Relaxed crystal structures

ZnTa2O4 (P63/mmc), relaxed in r2SCAN:
{"group": "P6_3/mmc", "cell": {"a": 5.82, "c": 11.44}, "sites": [["Ta", "2b", 0, 0, 0.25], ["Ta", "6h", 0.4994, -0.0012, 0.25], ["Zn", "4f", "1/3", "2/3", 0.0269], ["O", "12k", 0.172, 0.344, 0.1349], ["O", "4f", "2/3", "1/3", 0.1365]]}

Cu2ZnO2 (P3121), relaxed in r2SCAN:
{"group": "P3_121", "cell": {"a": 5.637, "c": 6.603}, "sites": [["Zn", "3a", 0.4514, 0, "1/3"], ["Cu", "3b", 0.1295, 0, "5/6"], ["Cu", "3b", 0.6193, 0, "5/6"], ["O", "6c", 0.3783, 0.2976, 0.2299]]}

Zn3W3O8 (R-3m), relaxed in r2SCAN:
{"group": "R-3m", "cell": {"a": 5.762, "c": 32.352}, "sites": [["W", "18h", 0.1881, 0.8119, 0.0822], ["O", "18h", 0.8477, 0.1523, 0.0456], ["O", "18h", 0.4902, 0.5098, 0.1261], ["O", "6c", 0, 0, 0.1167], ["O", "6c", 0, 0, 0.3693], ["Zn", "6c", 0, 0, 0.309], ["Zn", "6c", 0, 0, 0.1797], ["Zn", "3a", 0, 0, 0], ["Zn", "3b", 0, 0, 0.5]]}

Zn3W3O8 (R3m), relaxed in r2SCAN:
{"group": "R3m", "cell": {"a": 5.777, "c": 16.119}, "sites": [["W", "9b", 0.811, 0.189, 0.1644], ["O", "9b", 0.1586, 0.8414, 0.0921], ["O", "9b", 0.5165, 0.4835, 0.2533], ["O", "3a", 0, 0, 0.2344], ["O", "3a", 0, 0, 0.7391], ["Zn", "3a", 0, 0, 0.6188], ["Zn", "3a", 0, 0, 0.365], ["Zn", "3a", 0, 0, 0.0092]]}

Zn3W3O8 (P213), relaxed in r2SCAN:
{"group": "P2_13", "cell": {"a": 8.528}, "sites": [["W", "12b", 0.5898, 0.3761, 0.3888], ["O", "12b", 0.6297, 0.6111, 0.4046], ["O", "12b", 0.6601, 0.6439, 0.8904], ["O", "4a", 0.3523, 0.3523, 0.3523], ["O", "4a", 0.8737, 0.8737, 0.8737], ["Zn", "4a", 0.2229, 0.2229, 0.2229], ["Zn", "4a", 1.0104, 1.0104, 1.0104], ["Zn", "4a", 0.6455, 0.6455, 0.6455]]}

Zn3W3O8 (R-3m), relaxed in r2SCAN:
{"group": "R-3m", "cell": {"a": 5.758, "c": 38.803}, "sites": [["W", "18h", 0.1848, 0.8152, 0.0999], ["O", "18h", 0.8386, 0.1614, 0.0738], ["O", "18h", 0.4946, 0.5054, 0.1318], ["O", "6c", 0, 0, 0.1283], ["O", "6c", 0, 0, 0.3948], ["Zn", "6c", 0, 0, 0.3457], ["Zn", "6c", 0, 0, 0.2853], ["Zn", "6c", 0, 0, 0.1783]]}

Zn3W3O8 (P63mc), relaxed in r2SCAN:
{"group": "P6_3mc", "cell": {"a": 5.756, "c": 25.489}, "sites": [["W", "6c", 0.8132, 0.1868, 0.1], ["W", "6c", 0.5181, 0.4819, 0.2969], ["O", "2b", "2/3", "1/3", 0.1559], ["O", "2a", 0, 0, 0.0559], ["O", "6c", 0.1559, 0.8441, 0.1438], ["O", "6c", 0.5017, 0.4983, 0.0531], ["O", "2b", "1/3", "2/3", 0.2539], ["O", "6c", 0.8293, 0.1707, 0.2488], ["O", "2b", "2/3", "1/3", 0.3543], ["O", "6c", 0.1719, 0.8281, 0.3377], ["Zn", "2a", 0, 0, 0.2088], ["Zn", "2b", "1/3", "2/3", 0.1783], ["Zn", "2b", "2/3", "1/3", 0.4263], ["Zn", "2b", "2/3", "1/3", 0.5141], ["Zn", "2a", 0, 0, 0.3783], ["Zn", "2a", 0, 0, 0.4764]]}
